Relaxed structures from a DFT study of a regular Si-Si bond near the interface of SiO2 on Si(001)

They can include metastable forms and reference structures, such as a clean host or a free molecule. Learned potentials proposed many of the starting structures, and made any amorphous part.

A reaction's end (H8O87Si166), relaxed in r2SCAN:
261
Lattice="12.1738 0 0 0 12.1738 0 -0.3008 0.1299 29.8115" pbc="T T T"
O 0.97 8.313 0.008
Si 9.407 11.27 0.129
O 3.831 1.362 0.226
O 6.078 5.74 0.222
Si 2.469 8.945 0.381
Si 2.273 0.915 0.541
O 10.455 10.093 0.478
Si 11.736 7.662 0.647
Si 5.298 1.902 0.736
Si 11.929 3.903 0.749
Si 4.507 5.454 0.682
Si 7.469 6.587 0.679
Si 7.173 10.595 0.685
Si 9.579 3.29 0.908
O 9.95 0.318 1.024
Si 2.338 10.969 1.683
Si 3.569 7.325 1.781
Si 7.231 8.57 1.93
Si 10.926 9.426 1.929
Si 6.138 0.082 1.97
Si 1.129 2.419 1.963
Si 12.129 5.86 2.001
Si 4.809 3.68 2.14
Si 8.458 4.973 2.062
Si 9.688 1.401 2.23
Si 1.813 6.636 3.244
Si 5.347 8.003 3.234
Si 0.535 10.406 3.172
Si 4.185 11.548 3.162
Si 9.058 9.085 3.337
Si 2.912 3.104 3.365
Si 6.668 4.277 3.418
Si 10.284 5.543 3.416
Si 7.837 0.692 3.458
Si 11.6 1.78 3.471
Si 1.153 8.535 4.543
Si 3.555 1.193 4.596
Si 6.011 6.174 4.645
Si 4.769 9.789 4.635
Si 10.905 3.674 4.723
Si 2.381 4.917 4.733
Si 8.463 10.954 4.681
Si -0.032 12.098 4.733
Si 7.229 2.484 4.808
Si 9.678 7.341 4.772
Si 1.789 0.592 6.043
Si 5.352 1.826 6.034
Si 4.222 5.523 6.046
Si 11.548 7.966 6.028
Si 2.948 9.146 5.982
Si 6.611 10.362 6.018
Si 9.086 3.071 6.1
Si 0.545 4.306 6.07
Si 7.819 6.733 6.065
Si 10.279 11.549 6.06
Si 9.686 1.222 7.412
Si 1.162 2.449 7.384
Si 4.793 3.671 7.391
Si 8.445 4.904 7.426
Si -0.058 6.134 7.409
Si 3.583 7.346 7.389
Si 7.221 8.554 7.418
Si 10.899 9.749 7.43
Si 2.371 10.95 7.399
Si 6.002 12.186 7.39
Si 7.838 0.632 8.746
Si 11.51 1.854 8.757
Si 2.974 3.073 8.753
Si 6.615 4.269 8.769
Si 10.284 5.522 8.764
Si 1.769 6.723 8.762
Si 5.403 7.935 8.777
Si 9.058 9.14 8.781
Si 0.544 10.386 8.776
Si 4.187 11.566 8.759
Si -0.061 0.049 10.13
Si 3.576 1.24 10.104
Si 7.246 2.455 10.123
Si 10.909 3.69 10.118
Si 2.385 4.894 10.124
Si 5.998 6.09 10.143
Si 9.649 7.304 10.15
Si 1.135 8.543 10.11
Si 4.798 9.76 10.13
Si 8.449 10.992 10.112
Si 1.758 0.658 11.495
Si 5.404 1.842 11.457
Si 9.073 3.1 11.477
Si 0.578 4.275 11.484
Si 4.181 5.493 11.532
Si 7.825 6.678 11.52
Si 11.489 7.924 11.474
Si 2.96 9.135 11.457
Si 6.623 10.392 11.474
Si 10.271 11.623 11.468
Si 9.69 1.295 12.834
Si -0.023 6.098 12.824
Si 7.198 8.546 12.803
Si 10.841 9.766 12.784
Si 2.342 10.959 12.783
Si 6.006 12.221 12.84
Si 1.195 2.482 12.903
Si 4.816 3.634 12.859
Si 8.455 4.863 12.928
Si 3.541 7.345 12.868
Si 8.999 9.196 14.137
Si 0.509 10.326 14.106
Si 4.149 11.553 14.145
Si 7.839 0.744 14.173
Si 11.505 1.902 14.225
Si 10.364 5.51 14.198
Si 5.381 7.979 14.18
Si 3.059 3.011 14.297
Si 6.587 4.223 14.287
Si 1.745 6.696 14.266
Si -0.092 12.155 15.436
Si 5.983 6.16 15.498
Si 9.732 7.399 15.452
Si 8.376 11.065 15.455
Si 3.596 1.102 15.64
Si 10.93 3.713 15.65
Si 2.513 4.888 15.616
Si 1.058 8.546 15.575
Si 4.782 9.784 15.566
Si 7.16 2.393 15.756
Si 7.95 6.586 16.657
Si 10.287 11.44 16.739
Si 1.781 0.109 16.827
Si 2.836 9.36 16.834
Si 6.446 10.931 16.796
Si 8.897 3.552 16.901
Si 0.687 4.328 16.939
Si 11.259 8.464 16.907
Si 5.547 1.058 17.006
Si 4.314 5.574 17.029
O 8.297 5.062 17.148
O 10.74 9.959 17.277
O 2.328 10.827 17.343
O 0.414 5.789 17.609
H 4.806 4.354 17.741
H 10.042 0.153 17.908
O 7.844 7.624 17.912
O 1.271 0.771 18.227
O 1.029 3.358 18.212
O 3.074 8.431 18.179
O 6.887 10.161 18.195
O 9.238 3.102 18.442
O 11.36 7.849 18.42
Si 4.145 7.303 18.664
Si 7.033 8.673 18.823
Si 11.721 6.344 18.852
O 10.38 5.469 18.986
O 5.541 8.072 18.989
Si 1.583 2.107 19.065
Si 4.61 1.375 19.197
O 3.196 2.215 19.249
Si 9.672 4.157 19.604
O 4.331 12.044 19.784
O 3.702 6.714 20.136
O 5.62 2.163 20.195
O 0.422 6.312 20.192
O 7.857 8.801 20.205
O 8.4 4.659 20.438
O 0.789 1.996 20.475
O 10.758 3.431 20.518
H 2.121 11.049 20.558
O 6.051 5.707 20.798
Si 3.456 11.414 21.02
O 10.591 0.88 21.143
O 8 1.47 21.053
H 2.372 7.97 21.117
O 8.738 11.145 21.107
Si 11.533 2.208 21.201
Si 4.693 6.36 21.39
Si 6.559 2.038 21.505
Si 7.265 4.932 21.528
Si 8.132 9.704 21.519
Si 9.107 0.444 21.637
O 4.192 10.103 21.623
Si 0.52 6.913 21.685
O 1.703 8.005 21.809
O 6.748 3.519 22.131
O 11.291 7.613 22.062
O 3.354 0.368 22.182
O 5.07 7.713 22.178
O 3.982 5.268 22.342
O 6.716 9.852 22.272
O 9.187 9.041 22.529
Si 5.231 9.28 22.533
O 5.869 1.079 22.625
O 11.751 2.65 22.742
O 0.749 5.644 22.663
O 7.76 5.858 22.764
Si 4.341 1.151 23.188
O 3.916 2.705 23.16
O 9.948 4.587 23.225
Si 10.377 8.228 23.229
O 8.992 0.534 23.254
Si 3.864 4.246 23.591
Si 10.965 3.507 23.868
Si 8.924 5.661 23.874
O 9.707 7.049 24.129
O 4.973 9.469 24.128
Si 1.048 5.276 24.199
O 11.297 9.136 24.213
O 2.439 4.484 24.304
O 11.247 0.247 24.467
Si 9.795 0.936 24.589
O 4.233 0.471 24.661
O 5.027 4.546 24.689
O 10.039 2.524 24.752
O -0.116 4.293 24.764
O 1.657 12.086 24.893
O 1.097 6.634 25.056
O 4.796 7.098 25.128
O 8.325 5.121 25.268
Si 5.41 8.569 25.398
O 7.031 8.542 25.605
Si 0.197 12.19 25.589
Si 3.04 0.165 25.711
Si 11.178 9.396 25.818
O 9.009 0.442 25.888
Si 4.923 5.663 25.855
O 9.579 9.485 26.05
O -0.22 10.76 26.271
O 2.218 8.53 26.447
Si 1.081 7.376 26.487
O 0.289 1.332 26.573
O 11.83 8.146 26.641
Si 8.082 9.284 26.608
O 2.887 1.457 26.684
O 3.188 11.064 26.686
Si 7.712 5.087 26.757
O 3.649 5.318 26.767
O 6.248 5.797 26.775
O 4.746 9.099 26.782
O 7.444 10.753 26.868
O 7.393 3.574 27.205
Si 3.229 9.539 27.194
Si 8.266 12.107 27.209
Si 1.541 1.958 27.448
O 1.728 3.582 27.602
O 1.377 6.242 27.629
O 7.265 1.051 27.782
Si 2.466 5.029 27.826
O 8.722 5.865 27.757
O 8.223 8.459 27.986
Si 7.271 2.532 28.431
H 5.462 7.436 28.444
O 9.336 11.752 28.369
H 5.637 8.936 28.634
Si 8.745 7.141 28.796
O 2.932 9.451 28.781
O 1.292 1.234 28.877
O 5.499 8.118 29.122
H -0.14 4.27 29.153
H 6.091 10.641 29.231
O 5.89 2.606 29.284
O 3.183 5.122 29.278
O 10.274 7.4 29.335
O 8.564 2.823 29.351

A reaction's end (H8O87Si166), relaxed in r2SCAN:
261
Lattice="12.1738 0 0 0 12.1738 0 -0.3008 0.1299 29.8115" pbc="T T T"
O 0.967 8.335 0.013
O 5.976 6.08 0.111
Si 9.363 11.263 0.113
O 3.812 1.399 0.212
Si 2.463 8.957 0.411
Si 2.258 0.938 0.538
O 10.43 10.118 0.496
Si 4.486 5.558 0.642
Si 11.728 7.69 0.648
Si 7.119 10.576 0.633
Si 5.287 1.927 0.714
Si 7.461 6.634 0.679
Si 11.942 3.941 0.758
Si 9.581 3.312 0.914
O 9.865 0.34 0.993
Si 2.325 10.994 1.683
Si 3.52 7.347 1.83
Si 6.115 0.085 1.934
Si 7.204 8.602 1.942
Si 10.913 9.448 1.937
Si 1.125 2.444 1.964
Si 8.417 4.986 2.044
Si 12.102 5.891 2.015
Si 4.823 3.745 2.08
Si 9.666 1.409 2.221
Si 5.326 8.018 3.248
Si 0.522 10.428 3.175
Si 4.174 11.568 3.154
Si 2.925 3.147 3.33
Si 1.771 6.657 3.276
Si 9.042 9.105 3.34
Si 7.809 0.699 3.439
Si 6.647 4.293 3.417
Si 10.246 5.569 3.406
Si 11.587 1.787 3.455
Si 3.551 1.227 4.574
Si 5.994 6.188 4.65
Si 1.13 8.563 4.557
Si 4.752 9.812 4.638
Si 10.877 3.685 4.701
Si 2.367 4.926 4.733
Si 8.444 10.973 4.677
Si -0.045 12.118 4.734
Si 7.208 2.491 4.795
Si 9.65 7.357 4.775
Si 1.783 0.618 6.028
Si 5.336 1.842 6.03
Si 4.204 5.537 6.048
Si 11.524 7.981 6.029
Si 2.933 9.167 5.986
Si 6.596 10.378 6.018
Si 9.067 3.08 6.088
Si 0.522 4.313 6.055
Si 7.799 6.746 6.071
Si 10.264 11.564 6.056
Si 9.671 1.236 7.407
Si 1.144 2.463 7.378
Si 4.778 3.684 7.39
Si 8.429 4.911 7.421
Si -0.073 6.143 7.399
Si 3.568 7.362 7.388
Si 7.204 8.569 7.419
Si 10.88 9.764 7.429
Si 2.359 10.975 7.393
Si 5.988 12.202 7.388
Si 7.824 0.644 8.743
Si 2.958 3.086 8.748
Si 11.495 1.864 8.752
Si 6.601 4.279 8.767
Si 10.27 5.529 8.757
Si 1.753 6.733 8.756
Si 5.388 7.947 8.777
Si 9.042 9.151 8.781
Si 0.531 10.401 8.768
Si 4.174 11.581 8.758
Si -0.075 0.06 10.127
Si 3.562 1.253 10.101
Si 7.233 2.465 10.122
Si 10.897 3.699 10.114
Si 2.372 4.906 10.12
Si 5.987 6.1 10.141
Si 9.636 7.31 10.143
Si 1.123 8.554 10.102
Si 4.784 9.772 10.127
Si 8.435 11.003 10.11
Si 1.747 0.666 11.491
Si 5.392 1.851 11.455
Si 9.062 3.108 11.475
Si 0.567 4.282 11.48
Si 4.169 5.501 11.528
Si 7.814 6.684 11.517
Si 11.478 7.93 11.466
Si 2.947 9.143 11.452
Si 6.61 10.4 11.472
Si 10.258 11.631 11.465
Si 9.679 1.302 12.83
Si -0.035 6.106 12.819
Si 7.187 8.553 12.799
Si 10.83 9.77 12.776
Si 2.332 10.965 12.779
Si 5.995 12.227 12.837
Si 1.186 2.489 12.9
Si 4.807 3.643 12.857
Si 8.445 4.869 12.928
Si 3.531 7.353 12.864
Si 8.99 9.201 14.131
Si 0.499 10.326 14.098
Si 4.142 11.553 14.142
Si 7.829 0.75 14.17
Si 11.496 1.906 14.219
Si 10.355 5.515 14.197
Si 5.373 7.982 14.178
Si 3.051 3.015 14.295
Si 6.577 4.229 14.289
Si 1.736 6.7 14.26
Si 9.72 7.405 15.449
Si 8.37 11.069 15.448
Si -0.101 12.155 15.424
Si 5.976 6.167 15.503
Si 3.594 1.104 15.636
Si 10.923 3.714 15.646
Si 2.506 4.894 15.61
Si 1.05 8.549 15.571
Si 4.775 9.784 15.565
Si 7.15 2.394 15.757
Si 7.943 6.593 16.664
Si 10.281 11.444 16.733
Si 1.776 0.105 16.809
Si 2.83 9.356 16.832
Si 6.444 10.928 16.793
Si 8.889 3.555 16.896
Si 0.683 4.328 16.934
Si 11.25 8.468 16.901
Si 5.541 1.049 17.01
Si 4.304 5.575 17.029
O 8.292 5.066 17.145
O 10.733 9.964 17.272
O 2.323 10.826 17.335
O 0.401 5.789 17.599
H 4.794 4.351 17.734
H 10.037 0.16 17.899
O 7.847 7.624 17.926
O 1.259 0.773 18.201
O 1.044 3.362 18.204
O 3.063 8.427 18.178
O 6.893 10.162 18.191
O 9.232 3.102 18.435
O 11.347 7.849 18.411
Si 4.14 7.303 18.666
Si 11.715 6.347 18.847
Si 7.028 8.676 18.829
Si 1.589 2.098 19.047
O 10.376 5.469 18.991
O 5.533 8.081 18.973
Si 4.611 1.347 19.209
O 3.199 2.191 19.239
Si 9.673 4.151 19.6
O 4.333 12.022 19.812
O 3.715 6.719 20.146
O 5.62 2.142 20.201
O 0.43 6.323 20.176
O 7.828 8.806 20.224
O 8.406 4.641 20.445
O 0.794 1.972 20.451
O 10.769 3.415 20.496
H 2.138 11.007 20.59
O 6.072 5.723 20.801
O 10.589 0.867 21.125
O 8 1.47 21.072
H 2.417 7.968 21.099
O 8.717 11.139 21.125
Si 3.467 11.391 21.058
Si 11.54 2.188 21.173
Si 4.707 6.358 21.399
Si 6.553 2.03 21.517
Si 7.27 4.927 21.534
Si 8.123 9.694 21.544
Si 9.108 0.437 21.638
Si 0.549 6.939 21.661
O 4.215 10.1 21.685
O 1.723 8.042 21.762
O 6.733 3.517 22.129
O 11.326 7.642 22.05
O 3.35 0.352 22.21
O 5.069 7.702 22.208
O 4.006 5.242 22.329
O 6.728 9.825 22.337
O 9.202 9.028 22.525
O 5.868 1.071 22.64
O 0.795 5.673 22.639
Si 5.238 9.261 22.6
O 11.784 2.634 22.709
O 7.777 5.84 22.773
Si 4.341 1.135 23.214
O 3.905 2.684 23.17
O 9.959 4.554 23.19
Si 10.399 8.225 23.224
O 9.027 0.532 23.257
Si 3.883 4.23 23.587
Si 11.012 3.508 23.826
Si 8.957 5.64 23.863
O 9.752 7.021 24.103
Si 1.084 5.305 24.177
O 11.294 9.135 24.227
O 4.979 9.43 24.199
O 2.463 4.498 24.297
O 11.301 0.202 24.446
Si 9.859 0.911 24.576
O 4.25 0.454 24.688
O 10.132 2.501 24.742
O -0.086 4.316 24.716
O 5.052 4.507 24.679
O 1.14 6.663 25.032
O 1.705 11.971 24.952
O 4.802 7.049 25.128
O 8.396 5.096 25.267
Si 5.429 8.502 25.456
O 7.056 8.493 25.613
Si 0.229 12.133 25.595
Si 11.177 9.363 25.837
Si 3.086 12.274 25.761
O 9.076 0.464 25.896
Si 4.951 5.616 25.858
O 9.582 9.424 26.09
O -0.242 10.735 26.3
O 0.311 1.296 26.545
Si 1.116 7.372 26.483
O 2.249 8.53 26.5
H 10.593 3.02 26.583
O 11.856 8.122 26.643
Si 8.068 9.274 26.62
O 2.892 1.392 26.726
Si 7.764 5.085 26.748
O 6.289 5.747 26.739
O 3.316 11.006 26.734
O 3.684 5.249 26.77
O 7.454 10.768 26.793
O 4.811 8.966 26.883
O 7.457 3.567 27.205
Si 8.281 12.102 27.178
Si 3.317 9.479 27.256
Si 1.536 1.934 27.449
O 10.664 3.536 27.393
O 1.76 3.549 27.608
O 1.396 6.213 27.596
O 7.284 1.049 27.763
Si 2.48 5.004 27.812
O 8.713 5.922 27.758
H 10.041 3.118 27.998
O 8.167 8.513 28.041
Si 7.284 2.526 28.418
O 9.325 11.726 28.354
Si 8.731 7.182 28.799
O 3.014 9.383 28.846
O 1.259 1.221 28.882
H -0.083 4.347 29.191
H 6.03 10.49 29.202
O 5.902 2.614 29.265
O 3.165 5.152 29.277
O 10.259 7.447 29.339
O 8.581 2.812 29.35

A reaction's end (H8O87Si166), relaxed in r2SCAN:
261
Lattice="12.1738 0 0 0 12.1738 0 -0.3008 0.1299 29.8115" pbc="T T T"
O 0.969 8.314 0.009
Si 9.405 11.269 0.129
O 3.829 1.362 0.226
O 6.078 5.741 0.223
Si 2.467 8.947 0.381
Si 2.272 0.916 0.541
O 10.453 10.094 0.478
Si 11.735 7.663 0.647
Si 5.296 1.903 0.736
Si 11.928 3.904 0.75
Si 4.506 5.455 0.683
Si 7.469 6.587 0.681
Si 7.171 10.594 0.684
Si 9.577 3.291 0.908
O 9.946 0.318 1.024
Si 2.336 10.97 1.683
Si 3.568 7.326 1.781
Si 7.229 8.57 1.931
Si 10.924 9.427 1.929
Si 6.137 0.082 1.97
Si 1.128 2.42 1.963
Si 12.128 5.861 2.002
Si 4.808 3.681 2.14
Si 8.457 4.973 2.063
Si 9.687 1.402 2.23
Si 1.811 6.637 3.244
Si 5.345 8.004 3.234
Si 0.533 10.406 3.172
Si 4.184 11.549 3.162
Si 9.056 9.086 3.337
Si 2.91 3.105 3.365
Si 6.667 4.278 3.419
Si 10.283 5.544 3.416
Si 7.835 0.693 3.458
Si 11.598 1.781 3.471
Si 1.151 8.536 4.543
Si 3.553 1.194 4.596
Si 6.01 6.175 4.645
Si 4.767 9.79 4.636
Si 10.903 3.674 4.723
Si 2.38 4.918 4.734
Si 8.462 10.954 4.682
Si -0.033 12.099 4.733
Si 7.227 2.485 4.808
Si 9.676 7.341 4.772
Si 1.788 0.592 6.044
Si 5.35 1.827 6.034
Si 4.22 5.524 6.047
Si 11.546 7.967 6.028
Si 2.946 9.147 5.982
Si 6.61 10.363 6.018
Si 9.085 3.071 6.1
Si 0.544 4.307 6.07
Si 7.818 6.734 6.065
Si 10.278 11.55 6.061
Si 9.685 1.223 7.412
Si 1.16 2.45 7.385
Si 4.791 3.672 7.392
Si 8.443 4.905 7.427
Si -0.059 6.135 7.409
Si 3.581 7.346 7.389
Si 7.219 8.555 7.418
Si 10.898 9.75 7.43
Si 2.369 10.95 7.399
Si 6.001 12.187 7.391
Si 7.836 0.633 8.746
Si 11.508 1.855 8.757
Si 2.973 3.074 8.754
Si 6.613 4.27 8.769
Si 10.282 5.523 8.764
Si 1.767 6.724 8.762
Si 5.401 7.936 8.777
Si 9.057 9.141 8.781
Si 0.543 10.386 8.776
Si 4.185 11.567 8.76
Si -0.063 0.05 10.131
Si 3.574 1.24 10.104
Si 7.244 2.455 10.124
Si 10.907 3.691 10.118
Si 2.384 4.895 10.124
Si 5.997 6.091 10.144
Si 1.134 8.543 10.111
Si 4.796 9.761 10.13
Si 8.447 10.993 10.113
Si 9.647 7.304 10.15
Si 1.757 0.659 11.495
Si 5.402 1.842 11.457
Si 9.072 3.101 11.478
Si 0.577 4.276 11.484
Si 4.179 5.494 11.532
Si 7.823 6.678 11.52
Si 11.488 7.925 11.475
Si 2.958 9.136 11.457
Si 6.621 10.393 11.475
Si 10.269 11.624 11.469
Si 9.689 1.296 12.834
Si -0.025 6.099 12.825
Si 7.196 8.547 12.803
Si 10.84 9.767 12.784
Si 2.34 10.96 12.783
Si 6.005 12.221 12.84
Si 1.194 2.482 12.904
Si 4.814 3.635 12.859
Si 8.454 4.864 12.928
Si 3.539 7.346 12.869
Si 8.997 9.197 14.137
Si 0.507 10.327 14.106
Si 4.147 11.553 14.145
Si 7.837 0.745 14.173
Si 11.503 1.903 14.226
Si 10.362 5.511 14.198
Si 5.379 7.98 14.181
Si 3.057 3.012 14.298
Si 6.585 4.224 14.287
Si 1.743 6.697 14.267
Si -0.094 12.156 15.437
Si 5.981 6.161 15.499
Si 9.73 7.4 15.452
Si 8.374 11.066 15.455
Si 3.594 1.103 15.641
Si 10.928 3.713 15.65
Si 2.511 4.889 15.617
Si 1.056 8.547 15.575
Si 4.78 9.785 15.567
Si 7.159 2.393 15.756
Si 7.948 6.587 16.658
Si 10.285 11.441 16.74
Si 1.779 0.11 16.828
Si 2.834 9.361 16.834
Si 6.444 10.932 16.797
Si 8.895 3.553 16.901
Si 0.685 4.329 16.939
Si 11.258 8.465 16.908
Si 5.545 1.059 17.006
Si 4.313 5.574 17.03
O 8.295 5.062 17.148
O 10.738 9.96 17.277
O 2.326 10.827 17.344
O 0.413 5.79 17.61
H 4.804 4.355 17.741
H 10.04 0.154 17.908
O 7.843 7.625 17.913
O 1.269 0.772 18.228
O 1.026 3.359 18.212
O 3.072 8.432 18.18
O 6.885 10.162 18.195
O 9.236 3.103 18.443
O 11.359 7.85 18.42
Si 4.144 7.304 18.664
Si 7.031 8.674 18.824
Si 11.719 6.345 18.853
O 10.378 5.47 18.986
O 5.539 8.073 18.989
Si 1.581 2.108 19.066
Si 4.608 1.377 19.198
O 3.194 2.217 19.249
Si 9.67 4.158 19.604
O 4.33 12.046 19.784
O 3.7 6.715 20.137
O 5.618 2.164 20.196
O 0.42 6.313 20.193
O 7.855 8.802 20.206
O 8.398 4.661 20.438
O 0.787 1.998 20.475
O 10.756 3.433 20.519
H 2.119 11.05 20.559
O 6.049 5.708 20.799
Si 3.455 11.416 21.021
O 10.589 0.882 21.143
O 7.998 1.471 21.053
H 2.369 7.973 21.117
O 8.737 11.146 21.107
Si 11.531 2.209 21.201
Si 4.691 6.362 21.39
Si 6.558 2.039 21.506
Si 7.263 4.934 21.529
Si 8.131 9.705 21.519
Si 9.105 0.445 21.637
O 4.19 10.105 21.624
Si 0.518 6.913 21.686
O 1.701 8.005 21.81
O 6.746 3.52 22.132
O 11.289 7.613 22.062
O 3.352 0.37 22.183
O 5.069 7.715 22.178
O 3.98 5.27 22.343
O 6.714 9.854 22.272
O 9.185 9.042 22.529
Si 5.23 9.282 22.533
O 5.867 1.08 22.626
O 11.749 2.651 22.742
O 0.747 5.644 22.664
O 7.759 5.859 22.764
Si 4.34 1.153 23.188
O 3.915 2.707 23.161
O 9.946 4.589 23.226
Si 10.375 8.229 23.23
O 8.99 0.535 23.254
Si 3.862 4.248 23.592
Si 10.963 3.509 23.869
Si 8.921 5.663 23.875
O 9.705 7.051 24.13
O 4.971 9.471 24.128
Si 1.047 5.277 24.2
O 11.295 9.138 24.213
O 2.438 4.485 24.305
O 11.245 0.249 24.467
Si 9.792 0.937 24.589
O 4.231 0.473 24.662
O 5.026 4.548 24.69
O 10.036 2.526 24.752
O -0.118 4.294 24.765
O 1.655 12.089 24.893
O 1.095 6.635 25.056
O 4.794 7.1 25.13
O 8.322 5.123 25.268
Si 5.409 8.571 25.399
O 7.029 8.543 25.606
Si 0.195 12.192 25.589
Si 3.038 0.168 25.711
Si 11.177 9.397 25.818
O 9.007 0.442 25.888
Si 4.921 5.665 25.856
O 9.578 9.486 26.051
O -0.222 10.762 26.271
O 2.217 8.532 26.447
Si 1.08 7.378 26.487
O 0.287 1.334 26.574
O 11.829 8.149 26.642
Si 8.081 9.285 26.609
O 2.885 1.46 26.684
O 3.184 11.067 26.687
Si 7.71 5.088 26.757
O 3.647 5.319 26.767
O 6.246 5.798 26.776
O 4.744 9.104 26.782
O 7.442 10.754 26.868
O 7.391 3.575 27.206
Si 3.227 9.541 27.194
Si 8.264 12.108 27.209
Si 1.539 1.96 27.448
O 1.725 3.584 27.603
O 1.376 6.244 27.629
O 7.264 1.052 27.783
Si 2.464 5.031 27.827
O 8.721 5.866 27.758
O 8.222 8.459 27.986
Si 7.27 2.533 28.431
H 5.464 7.425 28.446
O 9.334 11.753 28.369
H 5.628 8.929 28.62
Si 8.744 7.141 28.796
O 2.93 9.453 28.781
O 1.291 1.235 28.878
O 5.497 8.115 29.117
H -0.142 4.271 29.153
H 6.087 10.638 29.231
O 5.889 2.607 29.285
O 3.182 5.124 29.279
O 10.273 7.4 29.335
O 8.563 2.825 29.351
